Relaxed structures from a DFT study of gaseous Ta(iPr)Cl4; name: tetrachloro(isopropyl)tantalum

They can include metastable forms and fragments. An ion may have rearranged or come apart. Learned potentials proposed many of the starting structures.

The neutral form of Ta(iPr)Cl4 (3 C, 4 Cl, 7 H and 1 Ta atoms, singlet), relaxed in ωB97X-D3(BJ):
15
pbc="F F F"
Ta 0.861 0.203 1.456
C -1.375 0.668 -0.373
C -0.315 -0.434 -0.207
C 0.411 -0.775 -1.509
H -2.105 0.369 -1.144
H -0.921 1.618 -0.698
H -1.942 0.854 0.554
H -0.81 -1.347 0.164
H 0.808 0.128 -1.995
H -0.29 -1.262 -2.209
H 1.253 -1.466 -1.347
Cl 2.162 1.423 -0.016
Cl 0.289 2.159 2.518
Cl -0.605 -0.943 2.847
Cl 2.58 -1.196 1.959

The cation of Ta(iPr)Cl4 (3 C, 4 Cl, 7 H and 1 Ta atoms, charge +1, doublet), relaxed in ωB97X-D3(BJ):
15
pbc="F F F"
Ta 1.197 0.642 1.568
C -1.697 -0.401 -0.103
C -0.247 -0.588 -0.403
C 0.27 -0.103 -1.718
H -2.263 -1.052 -0.8
H -2.035 0.629 -0.299
H -1.984 -0.701 0.913
H 0.221 -1.503 -0.003
H -0.071 0.917 -1.95
H -0.157 -0.763 -2.501
H 1.361 -0.164 -1.819
Cl -0.011 -0.707 2.86
Cl 2.333 1.731 3.138
Cl 2.887 -0.331 0.498
Cl 0.195 2.394 0.618

The anion of Ta(iPr)Cl4 (3 C, 4 Cl, 7 H and 1 Ta atoms, charge -1, doublet), relaxed in ωB97X-D3(BJ):
15
pbc="F F F"
Ta 0.889 0.179 1.452
C -1.536 -0.192 -0.088
C -0.05 -0.453 -0.381
C 0.394 0.178 -1.702
H -2.173 -0.551 -0.919
H -1.737 0.886 0.036
H -1.874 -0.706 0.828
H 0.104 -1.547 -0.437
H 0.193 1.26 -1.716
H -0.137 -0.283 -2.56
H 1.476 0.047 -1.87
Cl 0.646 -2.075 2.309
Cl 3.197 -0.148 1.184
Cl 1.087 2.45 0.652
Cl -0.478 0.956 3.213

The neutral form of Ta(iPr)Cl3 (3 C, 3 Cl, 7 H and 1 Ta atoms, doublet), relaxed in ωB97X-D3(BJ):
14
pbc="F F F"
Ta 0.027 1.762 0.538
C 1.237 -0.85 -0.434
C -0.112 -0.12 -0.422
C -1.258 -0.99 0.106
H 1.521 -1.172 0.581
H 1.19 -1.755 -1.065
H 2.049 -0.216 -0.826
H -0.349 0.209 -1.458
H -2.223 -0.458 0.098
H -1.381 -1.9 -0.508
H -1.061 -1.317 1.14
Cl 0.547 1.027 2.64
Cl 1.749 3.079 -0.212
Cl -1.937 2.702 -0.177

The cation of Ta(iPr)Cl3 (3 C, 3 Cl, 7 H and 1 Ta atoms, charge +1, singlet), relaxed in ωB97X-D3(BJ):
14
pbc="F F F"
Ta -0.26 0.621 1.499
C 0.239 -1.599 -0.571
C -0.441 -0.246 -0.353
C 0.242 0.981 -0.994
H 0.261 -1.834 -1.647
H -0.311 -2.401 -0.06
H 1.279 -1.601 -0.21
H -1.519 -0.28 -0.601
H -0.38 1.434 -1.779
H 1.237 0.728 -1.384
H 0.432 1.848 -0.301
Cl -1.094 -0.924 2.847
Cl 1.908 0.866 1.965
Cl -1.593 2.405 1.589

The anion of Ta(iPr)Cl3 (3 C, 3 Cl, 7 H and 1 Ta atoms, charge -1, triplet), relaxed in ωB97X-D3(BJ):
14
pbc="F F F"
Ta 0.017 -1.872 0.045
C -0.087 0.917 -1.287
C -0.447 0.263 0.054
C 0.252 0.976 1.22
H 0.994 0.822 -1.495
H -0.623 0.445 -2.128
H -0.325 2.002 -1.308
H -1.546 0.354 0.201
H 1.35 0.877 1.143
H 0.028 2.063 1.247
H -0.046 0.55 2.194
Cl -1.216 -2.766 -1.803
Cl 2.384 -2.025 -0.283
Cl -0.735 -2.605 2.198
